Relaxed structures from a DFT study of a free-standing (111) film of 5 cation layers cut from cubic (Fm-3m) HfO2; at -1.5% biaxial strain, bare

They can include metastable forms, forms that only their symmetry keeps from distorting, and reference structures, such as a clean host or a free molecule. Many lattices were held, and may come from another functional. Learned potentials proposed many of the starting structures, and made any amorphous part.

A bulk crystal (HfO2), relaxed in r2SCAN+rVV10 with the lattice of the film's plane held:
{"group": "R-3m", "cell": {"a": 3.51, "c": 8.891}, "sites": [["Hf", "3a", 0, 0, 0], ["O", "6c", 0, 0, 0.2484]]}

A film (20 Hf and 40 O atoms), relaxed in r2SCAN+rVV10 with its symmetry held:
60
Lattice="7.0204 0 0 3.5102 6.0799 0 0 0 27.4" pbc="T T F"
O 1.755 1.013 6.99
O 5.265 1.013 6.99
O 3.51 4.053 6.99
O 7.02 4.053 6.99
Hf 3.51 2.027 7.807
Hf 7.02 2.027 7.807
Hf 5.265 5.067 7.807
Hf 8.776 5.067 7.807
O 0 0 8.561
O 3.51 0 8.561
O 1.755 3.04 8.561
O 5.265 3.04 8.561
O 3.51 2.027 9.967
O 7.02 2.027 9.967
O 5.265 5.067 9.967
O 8.776 5.067 9.967
Hf 0 0 10.728
Hf 3.51 0 10.728
Hf 1.755 3.04 10.728
Hf 5.265 3.04 10.728
O 1.755 1.013 11.483
O 5.265 1.013 11.483
O 3.51 4.053 11.483
O 7.02 4.053 11.483
O 0 0 12.945
O 3.51 0 12.945
O 1.755 3.04 12.945
O 5.265 3.04 12.945
Hf 1.755 1.013 13.7
Hf 5.265 1.013 13.7
Hf 3.51 4.053 13.7
Hf 7.02 4.053 13.7
O 3.51 2.027 14.455
O 7.02 2.027 14.455
O 5.265 5.067 14.455
O 8.776 5.067 14.455
O 1.755 1.013 15.917
O 5.265 1.013 15.917
O 3.51 4.053 15.917
O 7.02 4.053 15.917
Hf 3.51 2.027 16.672
Hf 7.02 2.027 16.672
Hf 5.265 5.067 16.672
Hf 8.776 5.067 16.672
O 0 0 17.433
O 3.51 0 17.433
O 1.755 3.04 17.433
O 5.265 3.04 17.433
O 3.51 2.027 18.839
O 7.02 2.027 18.839
O 5.265 5.067 18.839
O 8.776 5.067 18.839
Hf 0 0 19.593
Hf 3.51 0 19.593
Hf 1.755 3.04 19.593
Hf 5.265 3.04 19.593
O 1.755 1.013 20.41
O 5.265 1.013 20.41
O 3.51 4.053 20.41
O 7.02 4.053 20.41
